Relaxed structures: amorphous In57Ga32Zn11 oxide

A learned potential made each cell by melting and quenching, and DFT then relaxed it at 0 K.

A cell of the glass, with its volume free (Ga13In23O59Zn5), relaxed in r2SCAN+rVV10:
100
Lattice="10.9 0 0 0 10.9 0 0 0 10.9" pbc="T T T"
O 6.9 3.331 0.213
O 8.666 6.252 0.553
O 10.127 10.505 0.569
O 5.449 7.786 0.858
Zn 5.961 9.581 0.964
O 2.231 10.36 0.966
O 1.437 3.972 1.12
In 1.049 6.206 1.088
In 6.413 1.573 1.377
O 4.178 2.168 1.427
In 3.503 4.135 1.563
In 7.518 4.858 1.57
O 0.344 8.1 1.72
Ga 10.501 3.545 1.799
O 3.026 6.255 1.765
O 7.744 9.188 1.994
Ga 9.708 0.483 2.116
In 9.156 7.613 2.139
O 5.476 5.047 2.182
O 10.808 1.907 2.592
O 8.73 3.581 2.553
O 10.708 5.356 2.627
O 5.545 10.88 2.565
O 8.026 0.892 2.761
In 5.682 7.159 2.761
In 1.581 9.899 2.83
O 7.584 6.394 3.086
O 6.028 2.665 3.344
In 4.151 1.491 3.546
Ga 7.038 10.165 3.509
O 10.551 10.393 3.542
Zn 2.924 6.668 3.607
O 2.229 0.751 3.75
O 3.627 3.684 3.915
Ga 5.38 4.402 3.975
O 2.692 8.608 3.994
O 5.865 8.724 4.11
In 7.915 2.648 4.219
O 9.484 7.674 4.248
Ga 0.141 5.17 4.42
O 4.689 6.252 4.479
In 0.518 1.582 4.63
Ga 4.256 9.297 4.817
Ga 9.684 9.373 4.835
O 1.703 6.059 4.98
O 4.574 0.135 5.124
O 8.089 10.252 5.121
O 0.849 3.597 5.208
O 6.849 4.578 5.194
In 7.999 6.459 5.165
O 9.532 5.093 5.444
O 9.412 2.073 5.514
Zn 1.596 7.831 5.825
In 2.788 4.199 5.851
O 6.526 2 6.073
O 0.05 8.999 6.102
O 3.825 8.319 6.341
Ga 4.874 6.738 6.381
O 0.724 0.786 6.559
O 3.259 2.36 6.612
O 6.669 7.339 6.642
In 8.134 0.842 6.775
In 4.815 1.026 6.948
O 4.468 5.017 6.887
In 10.002 3.811 7.038
In 6.465 3.843 7.182
Ga 0.064 10.221 7.457
O 1.666 7.397 7.686
O 6.404 10.515 7.713
In 1.934 1.597 8.035
O 8.371 2.841 7.999
Ga 6.328 8.657 8.025
O 9.278 10.602 8.047
O 9.736 5.824 8.081
O 0.736 3.413 8.193
In 2.985 8.958 8.391
O 3.618 0.135 8.468
O 5.508 2.534 8.701
Ga 0.324 6.772 8.738
O 4.795 7.838 8.697
O 6.738 5.164 8.887
O 1.199 10.213 8.877
Zn 6.255 0.787 9.318
In 8.333 6.5 9.434
O 7.487 8.424 9.433
O 10.24 8.118 9.693
Zn 8.579 2.62 9.944
Ga 5.655 3.989 9.872
O 2.137 2.218 9.995
O 0.958 5.595 10.027
In 8.813 9.931 9.975
Ga 0.909 3.677 10.093
O 2.445 8.016 10.26
O 7.83 0.864 10.477
O 4.169 4.811 10.504
In 4.103 6.881 10.525
O 5.299 0.135 10.824
In 0.827 9.256 10.773
In 3.35 0.843 10.867
O 10.093 3.325 10.857

A cell of the glass, with its volume free (Ga13In23O59Zn5), relaxed in r2SCAN+rVV10:
100
Lattice="10.9424 0 0 0 10.9424 0 0 0 10.9424" pbc="T T T"
O 10.602 5.887 0.186
O 1.66 7.761 0.31
In 3.664 8.266 0.278
In 0.155 9.404 0.527
O 4.15 4.808 0.65
O 9.692 0.038 0.807
O 7.613 5.244 0.839
O 6.723 0.092 1.266
Ga 5.808 5.456 1.259
O 8.084 8.199 1.446
Ga 0.952 6.468 1.479
Ga 0.003 3.573 1.647
O 1.543 4.62 1.63
O 5.066 7.093 1.621
O 3.694 2.073 1.721
In 6.179 9.03 1.654
In 5.972 2.01 1.754
O 8.222 2.572 1.764
Ga 3.183 3.864 1.919
O 3.945 9.543 1.94
Ga 9.394 1.115 2.243
In 2.759 0.28 2.28
O 1.087 10.073 2.277
O 10.56 7.63 2.37
O 6.13 4.128 2.589
O 9.963 4.684 2.728
O 0.004 2.067 2.78
Ga 8.081 4.501 2.821
O 2.292 7.044 2.947
Ga 8.795 7.601 3.061
Zn 4.157 7.916 3.26
O 7.627 6.235 3.586
O 8.59 0.403 3.7
O 3.546 4.173 3.674
In 0.954 8.536 3.742
O 5.91 9.012 3.772
O 5.769 1.509 3.869
Zn 6.739 10.714 3.991
Zn 5.441 5.016 4.151
O 2.796 0.747 4.276
In 10.376 3.251 4.495
O 8.354 3.589 4.473
O 8.541 8.572 4.613
In 3.949 2.38 4.733
In 2.474 5.734 4.676
O 4.633 6.664 4.67
O 1.192 4.041 5.115
O 0.926 7.029 5.24
In 6.65 7.547 5.204
O 0.438 9.835 5.206
In 7.082 2.354 5.443
In 9.378 10.377 5.39
O 5.397 3.67 5.577
In 1.416 0.593 5.829
O 10.449 1.552 5.81
O 7.326 0.232 5.957
O 2.84 2.187 6.578
O 6.681 5.838 6.561
O 3.188 5.329 6.679
Ga 0.059 7.032 6.814
O 5.826 8.636 6.852
In 1.59 3.824 7.139
Ga 5.096 4.903 7.102
O 9.26 7.537 7.073
O 7.914 2.918 7.273
Ga 6.368 10.329 7.283
O 10.753 5.271 7.473
O 9.778 10.434 7.515
O 2.477 10.706 7.45
In 8.408 5.48 7.655
In 9.511 1.62 7.806
O 5.33 0.706 7.968
Ga 3.569 1.2 8.026
O 5.021 3.359 8.133
O 1.133 7.855 8.081
Ga 9.071 8.883 8.331
O 0.365 2.544 8.359
In 2.8 6.56 8.432
Zn 6.515 2.194 8.632
Ga 1.921 9.457 8.661
O 7.41 9.716 8.728
O 4.81 5.99 8.752
In 5.882 7.821 8.819
O 7.725 6.921 9.115
O 3.463 8.457 9.102
O 2.144 4.69 9.159
O 8.945 4.467 9.363
O 8.215 1.456 9.533
O 3.003 1.887 9.637
In 0.068 4.503 9.593
Zn 1.08 1.515 9.938
In 4.076 3.677 9.893
O 1.243 10.499 10.032
O 9.566 8.773 10.124
O 5.616 8.842 10.592
In 8.005 10.57 10.594
O 6.022 2.833 10.706
In 8.13 3.256 10.747
O 10.814 2.832 10.933
In 8.756 6.838 10.89

A cell of the glass, with its volume free (Ga13In23O59Zn5), relaxed in r2SCAN+rVV10:
100
Lattice="10.7781 0 0 0 10.7781 0 0 0 10.7781" pbc="T T T"
Ga 2.737 3.063 0.614
In 9.058 5.118 0.553
O 7.108 0.812 0.755
In 5.848 4.05 0.827
Ga 0.055 2.1 1.029
In 6.646 7.403 1.039
O 1.916 9.854 1.01
O 4.355 0.797 1.121
O 2.842 7.225 1.117
In 3.935 9.478 1.313
O 9.366 3.123 1.365
In 8.528 10.286 1.392
O 10.282 6.358 1.719
O 10.388 0.413 1.849
O 3.938 4.073 1.932
O 7.406 5.333 1.938
Ga 1.216 6.834 1.937
O 1.511 2.652 2.066
O 8.198 8.413 2.187
Ga 5.909 0.862 2.354
Zn 3.796 5.969 2.399
O 5.834 9.727 2.441
O 6.261 2.832 2.545
Ga 0.994 10.12 2.561
O 5.416 6.958 2.747
In 8.34 2.817 3.141
O 0.738 8.347 3.078
O 7.793 0.738 3.274
O 2.125 6.028 3.441
O 3.396 9.264 3.461
In 9.506 7.595 3.562
Ga 1.127 2.229 3.846
O 1.637 0.45 3.927
O 4.668 1.167 3.853
In 4.323 3.172 3.851
In 6.659 5.651 3.87
In 5.463 8.644 4.12
O 10.186 2.735 4.281
Ga 3.37 0.052 4.514
In 2.347 7.814 4.639
O 9.666 9.583 4.592
O 2.376 3.262 4.736
O 7.8 4.097 4.812
O 10.348 6.149 4.777
Ga 8.141 10.576 4.788
O 5.186 4.664 5.01
O 7.713 7.041 5.066
In 1.265 4.969 5.18
O 4.346 7.419 5.268
O 6.773 9.512 5.521
O 1.531 9.146 5.995
Ga 10.707 10.013 6.104
O 4.091 10.411 6.122
In 9.055 5.469 6.222
O 8.101 0.926 6.25
In 9.668 2.416 6.348
Ga 6.466 3.746 6.274
O 2.096 6.507 6.342
O 0.348 0.974 6.423
O 5.318 2.326 6.534
O 0.071 4.256 6.812
Ga 7.368 8.101 6.795
In 5.985 0.394 6.928
In 4.225 6.249 6.938
O 8.148 3.728 7.241
O 9.649 9.238 7.456
Zn 2.999 0.131 7.642
O 5.641 4.757 7.683
O 8.423 6.769 7.683
O 5.866 7.376 7.746
O 2.603 2.015 7.823
In 1.663 8.147 7.828
In 4.154 3.247 8.156
O 7.034 9.504 8.158
O 2.99 5.011 8.291
Zn 0.876 1.51 8.402
In 8.626 0.034 8.551
O 9.713 1.8 8.602
O 1.474 10.126 8.594
O 3.528 7.761 8.699
O 4.687 10.589 8.68
O 7.044 1.549 8.789
In 0.884 4.784 8.792
Ga 5.226 8.765 8.876
Ga 8.368 3.087 9.037
Zn 6.768 5.836 9.022
O 0.558 6.919 9.073
In 9.476 7.865 9.198
O 9.835 4.315 9.572
O 7.321 4.121 10.14
In 3.346 6.175 10.127
In 5.535 1.006 10.187
O 4.395 2.923 10.267
O 8.064 6.857 10.345
O 9.569 9.788 10.256
O 1.221 1.784 10.416
Zn 0.82 10.405 10.36
O 1.95 4.649 10.714
O 5.341 5.915 10.661
O 5.409 8.755 10.721
